Relaxed point defects in InAsSe (Pnma)

Each is one defect in a periodic cell, named by the atoms that it adds and removes. Nearby atoms may have rearranged, and its site needn't be the most stable one. Unless it was free, the lattice is the bulk crystal's, which may come from another functional.

One In vacancy (As16In15Se16, charge -1), relaxed in r2SCAN+rVV10:
47
Lattice="7.4945 -7.7867 0 7.4945 7.7867 0 0 0 11.0139" pbc="T T T"
As 3.8 -2.932 0.837
As 11.281 -2.905 0.846
As 3.774 0.971 0.769
As 11.295 0.971 0.846
In 8.703 0.977 0.927
In 8.65 -3.024 1.011
In 8.664 4.987 0.987
Se 7.296 -5.05 1.707
Se 7.122 -0.955 1.719
Se 7.142 2.922 1.717
Se 7.29 6.996 1.705
Se 3.375 -0.968 3.791
Se 10.856 -0.971 3.8
Se 3.384 2.906 3.786
Se 10.863 2.916 3.796
In 4.957 -2.92 4.522
In 12.454 0.973 4.541
In 4.956 4.869 4.516
As 7.557 -6.809 4.647
As 7.551 -2.909 4.613
In 4.945 0.969 4.591
As 7.549 4.874 4.614
As 7.544 0.976 4.668
As 7.418 -4.856 6.33
As 7.433 -0.993 6.318
As 7.435 2.938 6.313
As 7.42 6.803 6.329
In 10.017 -4.849 6.399
In 2.523 -0.98 6.411
In 10.032 -0.973 6.425
In 10.033 2.931 6.419
Se 4.12 -2.91 7.168
Se 11.615 -2.92 7.163
Se 4.084 0.98 7.192
Se 11.594 0.981 7.175
Se 7.75 -6.818 8.965
Se 7.792 0.975 9.314
Se 7.788 4.872 9.343
Se 7.817 -2.926 9.361
In 6.423 -5.012 10.227
In 6.288 -0.988 10.156
As 11.259 -0.969 10.188
As 3.643 -0.935 10.221
In 13.905 -0.83 10.23
As 3.634 2.898 10.243
In 6.282 2.923 10.167
As 11.269 2.918 10.183

One In vacancy (As16In15Se16, charge -3), relaxed in r2SCAN+rVV10:
47
Lattice="7.4945 -7.7867 0 7.4945 7.7867 0 0 0 11.0139" pbc="T T T"
As 11.282 -2.956 0.849
As 11.266 0.974 0.829
As 3.788 -2.891 0.863
As 3.738 0.985 0.927
In 8.666 0.986 0.868
In 8.672 -3.067 1.014
In 8.667 5.023 1.018
Se 7.175 -0.986 1.699
Se 7.146 2.948 1.673
Se 7.105 -4.931 1.784
Se 7.125 6.926 1.768
Se 3.352 -1.003 3.777
Se 10.858 -0.96 3.806
Se 3.327 2.947 3.8
Se 10.856 2.905 3.81
In 4.948 0.98 4.367
In 4.975 -2.929 4.482
In 12.472 0.974 4.524
In 4.965 4.87 4.475
As 7.575 -6.798 4.64
As 7.567 -2.912 4.638
As 7.553 0.977 4.645
As 7.559 4.868 4.611
As 7.437 -0.975 6.319
As 7.433 2.931 6.313
As 7.441 6.798 6.328
As 7.443 -4.867 6.361
In 2.55 -0.971 6.414
In 10.04 -0.977 6.435
In 10.035 2.932 6.435
In 10.05 -4.861 6.455
Se 4.165 0.969 7.083
Se 4.138 -2.915 7.151
Se 11.648 -2.908 7.154
Se 11.604 0.982 7.169
Se 7.695 -6.823 9.017
Se 7.805 0.966 9.308
Se 7.902 -2.986 9.371
Se 7.92 4.918 9.366
In 6.266 -1.045 10.113
In 6.262 2.988 10.071
As 11.244 -1.007 10.199
As 11.252 2.959 10.199
In 6.4 -4.986 10.268
As 3.666 -0.877 10.279
In 13.891 -0.877 10.258
As 3.659 2.83 10.262

One In vacancy (As16In15Se16, charge -2, atomic moments summing to 0.5 μB), relaxed in r2SCAN+rVV10:
47
Lattice="7.4945 -7.7867 0 7.4945 7.7867 0 0 0 11.0139" pbc="T T T"
As 11.279 -2.922 0.847
As 3.779 0.973 0.778
As 11.278 0.973 0.847
As 3.785 -2.925 0.852
In 8.684 0.983 0.904
In 8.664 -3.043 1.007
In 8.661 4.997 1.003
Se 7.148 -0.97 1.714
Se 7.13 2.927 1.701
Se 7.213 6.954 1.747
Se 7.185 -4.968 1.759
Se 3.38 -0.975 3.787
Se 10.854 -0.961 3.799
Se 3.376 2.912 3.789
Se 10.857 2.908 3.799
In 4.97 -2.933 4.491
In 4.954 0.972 4.543
In 12.464 0.974 4.535
In 4.965 4.876 4.477
As 7.568 -6.803 4.643
As 7.562 -2.907 4.626
As 7.559 4.871 4.605
As 7.555 0.981 4.665
As 7.428 -4.862 6.347
As 7.439 -0.984 6.326
As 7.436 2.941 6.319
As 7.43 6.796 6.323
In 10.03 -4.85 6.418
In 2.536 -0.981 6.414
In 10.039 -0.976 6.429
In 10.036 2.934 6.427
Se 11.638 -2.914 7.142
Se 4.138 -2.913 7.15
Se 4.11 0.978 7.166
Se 11.599 0.982 7.17
Se 7.738 -6.818 9.016
Se 7.79 0.97 9.322
Se 7.835 -2.947 9.368
Se 7.835 4.883 9.362
In 6.266 2.954 10.132
As 3.66 -0.954 10.196
In 6.273 -1.013 10.15
As 11.251 -0.978 10.195
As 3.652 2.909 10.192
As 11.255 2.927 10.192
In 6.406 -5.003 10.263
In 13.897 -0.847 10.258

One As vacancy (As15In16Se16, charge -1), relaxed in r2SCAN+rVV10:
47
Lattice="7.4945 -7.7867 0 7.4945 7.7867 0 0 0 11.0139" pbc="T T T"
As 3.827 0.965 0.826
As 11.351 0.975 0.826
As 3.849 -2.924 0.881
As 11.326 -2.917 0.884
In 1.23 0.982 0.861
In 8.747 0.976 0.925
In 8.725 -2.924 0.96
In 8.735 4.881 0.988
Se 7.16 -4.886 1.689
Se 7.149 -0.957 1.681
Se 7.158 2.91 1.708
Se 7.173 6.853 1.728
Se 3.223 -0.958 3.719
Se 3.222 2.881 3.714
Se 11.32 -0.722 3.901
Se 11.339 2.652 3.907
In 4.848 4.776 4.524
In 4.848 -2.842 4.562
In 4.824 0.967 4.574
As 7.451 0.958 4.614
As 7.452 4.744 4.64
As 7.453 -2.806 4.652
In 13.303 0.967 5.229
In 9.754 -4.904 6.276
As 7.187 -4.631 6.316
In 2.227 -0.929 6.265
As 7.488 -0.889 6.308
In 10.126 -0.889 6.298
As 7.479 2.822 6.292
In 10.112 2.822 6.286
As 7.161 6.544 6.32
Se 11.417 -3.03 7.116
Se 3.873 -2.809 7.127
Se 3.849 0.964 7.125
Se 11.582 0.98 7.447
Se 7.855 -6.827 9.27
Se 7.936 -2.908 9.348
Se 7.89 0.982 9.327
Se 7.924 4.857 9.382
In 6.324 -4.845 10.052
In 6.324 -0.978 10.073
In 13.812 -0.995 10.102
In 6.323 2.926 10.109
As 3.721 -0.995 10.187
As 11.212 -0.998 10.183
As 3.721 2.944 10.191
As 11.217 2.956 10.18

One As vacancy (As15In16Se16, charge -3), relaxed in r2SCAN+rVV10:
47
Lattice="7.4945 -7.7867 0 7.4945 7.7867 0 0 0 11.0139" pbc="T T T"
As 4.104 -2.948 0.837
As 11.616 1.023 0.766
As 11.444 -2.914 0.92
As 3.875 0.985 0.889
In 1.237 1.103 0.904
In 9.003 0.979 0.989
In 8.983 4.875 0.998
In 8.815 -3.007 1.06
Se 7.335 6.798 1.697
Se 7.352 -0.918 1.757
Se 7.397 2.908 1.779
Se 7.296 -4.857 1.954
Se 3.115 -0.951 3.773
Se 10.795 -0.905 3.815
Se 10.828 2.807 3.832
Se 3.114 2.856 3.836
In 13.298 0.854 4.246
In 4.708 4.837 4.523
In 4.668 -2.914 4.577
In 4.697 0.946 4.67
As 7.302 0.926 4.742
As 7.307 4.755 4.738
As 7.27 -2.798 4.84
As 7.086 -4.881 6.228
In 2.068 -0.93 6.345
In 9.957 -0.869 6.349
In 9.928 2.809 6.336
As 7.019 6.604 6.344
In 9.685 -4.838 6.43
As 7.289 2.838 6.385
As 7.308 -0.894 6.481
Se 11.355 -2.958 7.159
Se 3.749 -2.831 7.154
Se 3.728 0.95 7.206
Se 11.465 0.988 7.352
In 6.286 -4.743 8.842
Se 7.98 -6.799 9.321
Se 8.103 -2.885 9.443
Se 8.061 0.995 9.411
Se 8.087 4.818 9.417
In 13.976 -1.012 10.047
As 11.395 2.974 10.117
As 3.892 -0.956 10.218
In 6.502 -0.962 10.18
As 11.375 -1.001 10.196
As 3.884 2.942 10.239
In 6.49 2.917 10.233

One As vacancy (As15In16Se16, charge -2, atomic moments summing to 0.6 μB), relaxed in r2SCAN+rVV10:
47
Lattice="7.4945 -7.7867 0 7.4945 7.7867 0 0 0 11.0139" pbc="T T T"
As 4.064 -2.94 0.813
As 11.592 1.036 0.757
As 11.394 -2.917 0.917
As 3.855 0.987 0.871
In 1.218 1.109 0.904
In 8.982 0.992 0.966
In 8.942 4.902 0.974
In 8.763 -3.014 1.058
Se 7.309 6.817 1.729
Se 7.338 -0.904 1.751
Se 7.384 2.922 1.767
Se 7.246 -4.868 1.942
Se 3.114 -0.976 3.741
Se 10.936 -0.845 3.829
Se 11.05 2.72 3.848
Se 3.093 2.845 3.811
In 4.722 4.789 4.487
In 4.709 -2.878 4.584
In 4.703 0.938 4.626
As 7.319 0.929 4.696
As 7.327 4.729 4.689
As 7.306 -2.775 4.823
In 13.166 0.826 4.8
As 7.097 -4.8 6.267
In 2.087 -0.928 6.295
In 9.983 -0.905 6.335
As 7.335 2.824 6.348
In 9.973 2.803 6.291
In 9.693 -4.862 6.405
As 7.029 6.533 6.356
As 7.344 -0.866 6.457
Se 11.374 -2.994 7.129
Se 3.739 -2.828 7.142
Se 3.739 0.938 7.171
Se 11.535 0.969 7.31
In 6.3 -4.739 8.917
Se 7.953 -6.813 9.308
Se 8.096 -2.865 9.436
Se 8.047 1.011 9.391
Se 8.038 4.854 9.401
In 13.935 -0.991 10.123
As 11.377 2.977 10.094
As 11.336 -1.006 10.201
As 3.876 -0.947 10.196
In 6.487 -0.943 10.172
As 3.858 2.945 10.229
In 6.466 2.927 10.215

One Se vacancy (As16In16Se15, charge +2), relaxed in r2SCAN+rVV10:
47
Lattice="7.4945 -7.7867 0 7.4945 7.7867 0 0 0 11.0139" pbc="T T T"
As 3.642 -2.924 0.776
As 11.142 -2.935 0.772
As 3.742 0.97 0.836
In 8.546 -2.9 0.901
As 11.053 0.97 0.871
In 8.539 4.863 0.899
In 8.45 0.982 0.978
Se 6.906 2.978 1.642
Se 7.033 6.891 1.622
Se 7.033 -4.908 1.662
Se 6.92 -1.011 1.654
In 1.383 0.988 2.054
Se 3.556 -0.994 3.776
Se 11.013 -1.001 3.76
Se 3.543 2.921 3.784
Se 11.017 2.939 3.76
In 5.133 0.967 4.519
In 12.549 0.969 4.484
As 7.67 -6.815 4.648
In 5.128 -2.952 4.571
As 7.733 0.974 4.616
In 5.123 4.888 4.554
As 7.727 4.871 4.634
As 7.728 -2.923 4.653
As 7.653 -4.891 6.307
As 7.615 -0.963 6.308
As 7.61 2.907 6.299
As 7.646 6.823 6.297
In 10.255 -4.863 6.418
In 2.755 -0.97 6.4
In 10.219 -0.96 6.403
In 10.214 2.913 6.4
Se 11.833 0.982 7.126
Se 4.285 -2.925 7.192
Se 11.795 -2.901 7.184
Se 4.321 0.975 7.159
Se 7.658 -3.005 9.294
Se 7.716 0.963 9.317
Se 7.674 4.933 9.285
In 6.085 -0.955 10.022
In 6.086 2.896 10.002
In 13.481 -1.15 10.21
As 3.461 -0.932 10.161
As 10.918 -0.889 10.152
As 10.918 2.842 10.154
As 3.459 2.878 10.154
In 5.986 -4.697 10.252

One Se vacancy (As16In16Se15, charge -2), relaxed in r2SCAN+rVV10:
47
Lattice="7.4945 -7.7867 0 7.4945 7.7867 0 0 0 11.0139" pbc="T T T"
In 8.723 -3.02 0.767
As 3.727 -2.908 0.818
As 11.336 -2.891 0.783
In 1.108 0.705 0.811
As 11.307 1.048 0.82
In 8.713 0.942 0.917
As 3.78 0.966 0.859
In 8.581 4.984 1
Se 7.176 -4.959 1.49
Se 7.189 -1.063 1.688
Se 7.124 2.881 1.684
Se 6.952 6.714 2.104
Se 3.391 -0.969 3.814
Se 10.796 -0.953 3.843
Se 3.375 2.948 3.797
Se 10.819 2.939 3.873
In 4.969 1.005 4.518
In 12.427 0.979 4.528
In 4.964 4.924 4.499
In 4.953 -2.933 4.576
As 7.54 -6.791 4.676
As 7.554 -2.924 4.69
As 7.564 1.001 4.731
As 7.545 4.869 4.777
As 7.442 -4.901 6.411
In 10.047 -4.847 6.425
In 2.549 -0.952 6.427
As 7.417 -0.981 6.366
As 7.438 6.88 6.397
In 10.016 -0.966 6.498
As 7.431 2.908 6.467
In 10.032 2.924 6.548
Se 4.129 -2.887 7.201
Se 11.616 -2.909 7.177
Se 4.136 0.99 7.166
Se 11.637 0.966 7.19
Se 7.85 -2.972 9.218
Se 7.84 0.912 9.328
Se 7.788 4.993 9.371
In 6.329 -5.267 9.662
In 6.294 -1.077 10.106
In 14.094 -0.47 10.141
In 6.315 2.944 10.053
As 3.69 -0.959 10.19
As 11.412 -0.899 10.169
As 3.701 2.896 10.174
As 11.138 2.999 10.173

One Se vacancy (As16In16Se15, charge -4), relaxed in r2SCAN+rVV10:
47
Lattice="7.4945 -7.7867 0 7.4945 7.7867 0 0 0 11.0139" pbc="T T T"
In 8.599 -3.052 0.843
In 0.939 0.662 0.8
As 11.179 1.055 0.794
As 3.672 -2.912 0.857
As 11.217 -2.872 0.857
As 3.607 0.965 0.88
In 8.566 0.859 0.981
In 8.528 4.891 1.087
Se 7.011 -5.003 1.501
Se 6.977 -1.12 1.724
Se 6.983 2.826 1.763
Se 6.8 6.631 2.059
In 12.774 1.033 3.356
Se 3.46 -0.933 3.904
Se 10.81 -0.862 3.873
Se 3.447 2.968 3.86
Se 10.877 2.984 3.871
In 5.183 5.031 3.972
In 5.024 -2.932 4.609
In 5.035 1.039 4.625
As 7.641 -2.917 4.738
As 7.678 -6.774 4.801
As 7.646 0.994 4.77
As 7.69 4.877 4.944
As 7.599 -0.982 6.412
As 7.556 -4.865 6.456
In 10.176 -4.762 6.473
In 2.581 -0.97 6.486
In 10.257 -0.95 6.474
In 10.198 2.806 6.479
As 7.578 2.892 6.524
As 7.47 6.923 6.511
Se 4.19 -2.919 7.234
Se 11.791 -2.905 7.217
Se 4.187 0.988 7.247
Se 11.71 0.967 7.414
Se 7.797 -2.887 9.267
Se 7.673 0.923 9.383
In 6.244 -5.244 9.454
Se 7.748 4.913 9.454
In 14.026 -0.47 9.908
In 6.141 -1.09 10.125
In 6.174 2.95 10.125
As 3.538 -0.973 10.216
As 11.323 -0.918 10.171
As 3.565 2.923 10.233
As 11.089 3.028 10.187

One Se vacancy (As16In16Se15, charge +1, atomic moments summing to 0.6 μB), relaxed in r2SCAN+rVV10:
47
Lattice="7.4945 -7.7867 0 7.4945 7.7867 0 0 0 11.0139" pbc="T T T"
In 8.507 -2.953 0.82
As 3.607 -2.934 0.783
As 11.111 -2.908 0.777
As 3.721 0.978 0.848
As 10.999 0.978 0.792
In 8.498 4.908 0.819
In 8.394 0.984 0.865
Se 6.937 -1.023 1.635
Se 6.917 2.99 1.624
Se 7.018 -4.903 1.702
Se 7.03 6.873 1.7
In 1.33 0.987 2.036
Se 3.545 -0.99 3.799
Se 11.023 -1.003 3.776
Se 3.545 2.918 3.81
Se 11.008 2.928 3.779
In 12.565 0.968 4.485
In 5.117 -2.955 4.569
In 5.12 0.964 4.557
In 5.121 4.881 4.582
As 7.681 -6.812 4.674
As 7.719 -2.926 4.66
As 7.72 0.978 4.662
As 7.721 4.864 4.676
As 7.629 -4.885 6.332
As 7.601 -0.978 6.335
As 7.598 2.915 6.349
As 7.623 6.83 6.334
In 10.227 -4.864 6.432
In 2.729 -0.982 6.42
In 10.199 -0.967 6.413
In 10.201 2.914 6.425
Se 11.807 0.973 7.13
Se 4.279 -2.925 7.193
Se 11.766 -2.907 7.199
Se 4.286 0.97 7.184
Se 7.568 -3.146 9.284
Se 7.615 0.97 9.276
Se 7.585 5.094 9.278
In 6.076 -1.061 10.007
In 6.074 3.014 9.985
In 6.272 -5.354 10.099
In 13.76 -0.496 10.102
As 3.461 -0.938 10.181
As 11.095 -0.947 10.177
As 3.453 2.892 10.172
As 11.099 2.906 10.186

One interstitial In atom (As16In17Se16, charge +1), loosely relaxed in r2SCAN+rVV10:
49
Lattice="7.4945 -7.7867 0 7.4945 7.7867 0 0 0 11.0139" pbc="T T T"
As 11.21 -2.931 0.44
In 8.637 -2.909 0.784
As 3.982 1.021 0.841
In 1.402 1.132 0.839
In 8.876 4.885 0.847
As 3.963 -2.904 0.853
In 8.906 0.881 0.896
As 11.5 0.958 0.874
Se 7.325 2.884 1.537
Se 7.37 6.912 1.546
Se 7.175 -4.871 1.643
Se 7.193 -0.935 1.662
In 5.501 4.932 2.484
Se 3.234 -0.935 3.816
Se 10.731 2.895 3.811
Se 10.819 -1.101 3.975
Se 3.328 3.09 3.973
In 4.817 -2.91 4.503
In 4.819 1.027 4.529
As 7.422 -2.906 4.617
As 7.418 1.02 4.639
In 12.331 0.951 4.556
As 7.441 -6.819 4.675
As 7.326 4.893 4.95
In 4.773 4.893 5.371
As 7.234 -4.842 6.297
As 7.205 -0.948 6.262
In 9.975 2.935 6.448
In 9.806 -4.95 6.537
In 2.505 -0.943 6.468
In 9.77 -0.829 6.531
As 7.384 2.803 6.477
As 7.405 6.969 6.503
Se 4.057 -2.908 7.176
Se 4.082 1.025 7.186
Se 11.535 0.97 7.205
Se 11.051 -2.878 7.643
Se 8.026 -6.719 9.243
Se 7.805 -2.908 9.197
Se 8.065 4.882 9.241
Se 8.093 0.892 9.291
In 13.985 -0.934 9.931
In 6.502 2.892 9.894
In 6.33 -4.886 10.009
In 6.357 -0.913 10.031
As 11.372 -0.81 10.04
As 3.876 2.777 9.993
As 3.777 -0.936 10.209
As 11.256 2.914 10.228

One interstitial In atom (As16In17Se16, charge +3), loosely relaxed in r2SCAN+rVV10:
49
Lattice="7.4945 -7.7867 0 7.4945 7.7867 0 0 0 11.0139" pbc="T T T"
As 11.293 -2.925 0.353
As 11.472 0.947 0.735
As 3.965 0.999 0.736
As 4.22 -2.91 0.801
In 1.335 0.898 0.83
In 8.847 1.109 0.829
In 6.326 4.821 0.842
In 8.706 -2.889 1.054
Se 7.288 -4.947 1.704
Se 7.287 -0.825 1.708
In 9.42 5.019 2
Se 7.444 6.828 2.106
Se 7.629 3.024 2.208
Se 10.709 -0.984 3.792
Se 3.196 2.895 3.777
Se 10.753 2.917 3.908
Se 3.169 -1.073 3.984
In 4.792 0.966 4.465
In 12.317 0.918 4.558
In 4.713 4.845 4.602
In 4.845 -2.951 4.736
As 7.423 -2.938 4.74
As 7.389 0.865 4.713
As 7.41 -6.765 4.771
As 7.318 4.865 4.775
As 7.318 2.853 6.323
In 9.888 -4.912 6.445
As 7.279 -1.029 6.432
In 9.869 -0.958 6.444
As 7.301 6.832 6.379
As 7.298 -4.846 6.452
In 9.91 2.923 6.516
In 2.404 -1.01 6.659
Se 4.045 0.956 7.124
Se 11.451 -2.928 7.196
Se 11.481 0.97 7.184
Se 3.97 -2.957 7.343
In 6.121 2.823 8.839
In 13.649 -0.861 8.909
Se 8.015 -6.842 9.296
Se 7.992 1.041 9.304
Se 8.064 -2.893 9.405
Se 7.661 4.845 9.594
As 11.196 -0.817 9.923
As 3.688 2.78 9.916
In 6.462 -4.861 10.046
In 6.458 -0.934 10.051
As 3.857 -0.998 10.163
As 11.349 2.977 10.168

One interstitial In atom (As16In17Se16, charge -1), relaxed in r2SCAN+rVV10:
49
Lattice="7.4945 -7.7867 0 7.4945 7.7867 0 0 0 11.0139" pbc="T T T"
As 10.978 -2.951 0.258
As 4.077 1.017 0.724
As 4.041 -2.906 0.836
As 11.525 0.937 0.826
In 8.958 4.853 0.817
In 1.469 1.187 0.914
In 8.904 0.781 0.958
Se 7.344 2.905 1.518
Se 7.432 6.852 1.548
Se 7.089 -4.968 1.691
Se 7.049 -0.896 1.672
In 5.427 4.913 2.019
In 8.871 -2.915 2.232
Se 3.159 -0.952 3.816
Se 10.667 2.881 3.799
Se 10.59 -0.936 3.907
Se 3.128 2.877 3.889
In 4.713 -2.924 4.524
In 12.306 0.946 4.536
In 4.811 0.979 4.51
As 7.416 -6.88 4.7
As 7.407 1.019 4.691
In 4.758 4.881 4.721
As 7.312 -2.916 4.75
As 7.382 4.872 4.99
As 7.248 -4.919 6.364
As 7.217 -0.924 6.374
In 9.847 -4.925 6.53
In 2.432 -0.95 6.476
As 7.339 2.828 6.514
In 9.924 2.899 6.457
As 7.337 6.892 6.534
In 9.81 -0.91 6.551
Se 3.98 -2.925 7.19
Se 4.058 0.977 7.168
Se 11.523 0.965 7.179
Se 11.356 -2.907 7.275
Se 7.944 -2.949 9.069
Se 8.116 4.871 9.24
Se 8.134 -6.717 9.286
Se 8.175 0.858 9.312
In 14.048 -0.909 9.929
As 3.946 2.765 9.88
In 6.554 2.849 9.857
In 6.53 -1.067 10.047
As 11.44 -0.791 9.97
In 6.51 -4.798 10.089
As 3.904 -0.979 10.149
As 11.388 2.9 10.207

One interstitial In atom (As16In17Se16, charge +2, atomic moments summing to 0.6 μB), relaxed in r2SCAN+rVV10:
49
Lattice="7.4945 -7.7867 0 7.4945 7.7867 0 0 0 11.0139" pbc="T T T"
As 11.213 -2.906 0.457
As 3.98 -2.902 0.834
In 8.892 4.889 0.841
In 8.637 -2.9 0.897
In 8.892 0.892 0.893
As 3.967 0.976 0.855
As 11.486 1.003 0.857
In 1.381 1.103 0.858
Se 7.302 2.923 1.573
Se 7.311 6.859 1.573
Se 7.178 -4.888 1.659
Se 7.183 -0.906 1.67
In 5.462 4.886 2.47
Se 3.221 -0.939 3.806
Se 10.71 2.906 3.806
Se 3.395 3.088 3.936
Se 10.858 -1.104 3.956
In 4.804 -2.91 4.512
In 4.828 0.99 4.54
As 7.425 -6.789 4.649
As 7.415 -2.9 4.62
As 7.427 0.987 4.64
In 12.314 0.982 4.561
As 7.352 4.896 4.84
In 4.803 4.902 5.372
As 7.247 -4.835 6.294
As 7.227 -0.97 6.284
In 2.474 -0.947 6.448
As 7.348 2.825 6.413
In 9.95 2.944 6.44
As 7.364 6.951 6.429
In 9.82 -4.933 6.521
In 9.794 -0.857 6.55
Se 4.031 -2.901 7.178
Se 4.05 1.019 7.189
Se 11.515 0.984 7.21
Se 11.118 -2.894 7.64
Se 8.039 4.877 9.245
Se 8.039 -6.753 9.259
Se 7.914 -2.905 9.277
Se 8.068 0.933 9.29
In 13.973 -0.941 9.942
In 6.481 2.906 9.936
In 6.372 -4.876 9.998
In 6.379 -0.929 10.01
As 3.867 2.776 10.043
As 11.365 -0.796 10.053
As 3.794 -0.947 10.185
As 11.287 2.939 10.189

One interstitial As atom (As17In16Se16, charge +1), loosely relaxed in r2SCAN+rVV10:
49
Lattice="7.4945 -7.7867 0 7.4945 7.7867 0 0 0 11.0139" pbc="T T T"
As 11.256 -2.736 0.69
As 11.489 1.059 0.696
As 4.048 -2.903 0.766
As 3.996 0.966 0.827
In 1.398 1.034 0.863
In 8.965 4.815 0.883
In 8.654 -2.868 0.952
In 8.886 0.941 0.975
Se 7.221 -4.903 1.642
Se 7.134 -0.895 1.624
Se 7.415 6.777 1.607
Se 7.343 2.938 1.704
As 12.188 -1.399 2.628
Se 3.2 -0.926 3.844
Se 10.143 -0.642 3.772
Se 3.193 2.882 3.757
Se 10.705 2.994 3.844
In 5.014 4.61 4.524
In 4.778 -2.863 4.584
In 4.792 0.983 4.625
In 12.191 1.002 4.558
As 7.321 -6.916 4.654
As 7.367 -2.915 4.679
As 7.39 0.97 4.799
As 7.581 4.734 4.85
As 7.229 -4.92 6.304
In 9.836 -4.861 6.347
As 7.244 -1.023 6.412
As 7.274 6.77 6.394
In 9.845 -0.997 6.498
In 2.38 -0.93 6.475
As 7.379 2.845 6.534
In 9.964 2.912 6.535
Se 11.488 -2.926 7.032
Se 3.989 -2.862 7.213
Se 11.512 0.904 7.2
Se 3.926 1.053 7.266
Se 8.064 -6.801 9.27
Se 8.059 -2.924 9.3
Se 8.084 0.959 9.32
Se 8.073 4.848 9.284
In 6.438 -0.951 9.939
In 6.445 -4.873 9.966
In 14.005 -0.982 10.009
As 11.387 -0.852 10.012
As 3.843 -0.946 10.129
In 6.543 2.909 10.112
As 11.347 3.004 10.054
As 3.933 2.907 10.198

One interstitial As atom (As17In16Se16, charge +3), relaxed in r2SCAN+rVV10:
49
Lattice="7.4945 -7.7867 0 7.4945 7.7867 0 0 0 11.0139" pbc="T T T"
As 6.57 4.896 0.512
As 4.222 -2.905 0.759
As 11.341 -2.926 0.792
In 1.335 0.968 0.796
As 3.971 0.981 0.807
In 8.835 1.034 0.796
As 11.464 0.965 0.815
In 8.682 -2.902 0.946
Se 7.201 -4.959 1.646
Se 7.21 -0.83 1.648
Se 7.554 3.125 1.949
Se 7.425 6.743 1.932
In 9.49 4.994 2.09
Se 10.652 -0.98 3.801
Se 3.151 2.9 3.804
Se 10.694 2.931 3.949
Se 3.135 -1.047 4.03
In 4.761 1.001 4.509
In 12.266 0.904 4.565
In 4.687 4.857 4.575
As 7.372 -6.813 4.723
In 4.818 -2.939 4.747
As 7.397 -2.931 4.673
As 7.361 0.919 4.692
As 7.298 4.854 4.785
As 7.273 -4.85 6.383
As 7.258 -1.005 6.366
As 7.309 2.873 6.352
As 7.309 6.818 6.379
In 9.863 -4.891 6.468
In 9.85 -0.967 6.463
In 9.909 2.921 6.587
In 2.414 -0.994 6.726
Se 11.444 -2.921 7.203
Se 11.476 0.946 7.205
Se 4.027 0.997 7.174
Se 3.993 -2.954 7.364
In 6.218 2.838 8.946
In 13.71 -0.92 8.953
Se 8.03 -6.823 9.255
Se 7.966 -2.941 9.3
Se 8.037 0.965 9.251
Se 8.003 4.846 9.49
In 6.398 -4.901 10.009
In 6.417 -0.952 10
As 11.288 -0.956 10.146
As 3.796 2.914 10.135
As 3.819 -0.962 10.165
As 11.292 2.944 10.18

One interstitial As atom (As17In16Se16, charge -1), loosely relaxed in r2SCAN+rVV10:
49
Lattice="7.4945 -7.7867 0 7.4945 7.7867 0 0 0 11.0139" pbc="T T T"
In 1.375 0.936 0.853
As 11.359 0.969 0.906
In 8.761 -3.035 0.974
As 11.346 -2.963 0.999
As 3.834 -2.897 1.021
As 3.999 0.962 0.972
In 8.783 0.969 0.987
In 8.722 4.948 1.033
Se 7.155 -4.993 1.58
Se 7.096 6.923 1.561
Se 7.272 -1.028 1.742
Se 7.209 2.923 1.731
Se 10.748 -0.951 3.825
Se 3.219 2.94 3.824
Se 3.142 -0.948 3.911
Se 10.725 2.956 3.875
In 4.824 0.968 4.445
In 4.842 4.871 4.52
As 7.387 -6.781 4.621
As 7.366 -2.866 4.601
As 7.438 0.982 4.627
In 12.285 1.012 4.631
As 7.456 4.867 4.554
In 4.76 -2.849 4.653
As 7.244 6.808 6.25
As 7.316 -4.834 6.291
As 7.28 -0.96 6.304
As 7.257 2.953 6.26
In 9.872 -1.01 6.42
In 9.936 -4.887 6.503
In 9.84 2.994 6.477
In 2.35 -0.831 6.678
Se 4.184 1.018 7.09
Se 11.514 -2.896 7.176
Se 11.348 0.994 7.229
Se 3.923 -2.864 7.275
As 6.701 -6.833 8.479
Se 1.484 0.937 9.185
Se 7.982 -3.027 9.351
Se 7.997 0.954 9.353
Se 7.976 4.909 9.377
In 13.659 -1.054 10.016
In 6.183 -4.839 10.051
In 6.48 -1.035 10.124
In 6.448 2.924 10.106
As 11.08 -1.063 10.338
As 3.891 -0.998 10.326
As 3.857 2.918 10.309
As 11.095 3.015 10.34

One interstitial As atom (As17In16Se16, charge -3), loosely relaxed in r2SCAN+rVV10:
49
Lattice="7.4945 -7.7867 0 7.4945 7.7867 0 0 0 11.0139" pbc="T T T"
As 11.308 -2.922 0.633
As 3.767 1.049 0.638
As 3.766 -2.951 0.704
As 11.211 1.006 0.717
In 8.674 4.72 0.781
In 1.167 1.096 0.884
In 8.569 0.878 1.04
Se 6.806 -5.028 1.605
Se 6.944 2.931 1.568
Se 7.308 6.758 1.638
Se 6.84 -0.995 1.67
In 8.819 -3.024 2.123
As 12.084 -1.042 2.877
Se 3.436 -1.013 3.813
Se 9.895 -0.71 3.793
Se 11.032 2.876 3.752
Se 3.34 2.948 3.957
In 12.807 0.99 4.337
In 5.178 4.778 4.458
In 5.058 -2.936 4.565
In 4.949 1 4.554
As 7.889 -6.766 4.741
As 7.786 4.76 4.741
As 7.538 0.994 4.75
As 7.647 -2.943 4.857
In 10.205 2.777 6.343
As 7.563 6.779 6.323
As 7.61 2.883 6.443
As 7.583 -4.952 6.477
In 2.647 -1.022 6.452
As 7.356 -0.884 6.51
In 10.01 -0.913 6.464
In 10.184 -4.831 6.779
Se 11.793 -2.772 7.035
Se 11.874 0.889 6.976
Se 4.175 -3.004 7.181
Se 4.253 0.898 7.228
Se 7.809 -2.985 9.192
Se 7.78 4.841 9.234
Se 7.828 -6.863 9.275
Se 7.886 0.876 9.342
In 6.212 2.829 9.912
In 6.263 -4.873 10.007
As 11.132 2.916 10.019
As 3.596 2.97 9.951
In 6.314 -1.105 10.086
As 3.673 -0.975 10.069
In 13.734 -0.997 10.133
As 11.146 -0.918 10.069
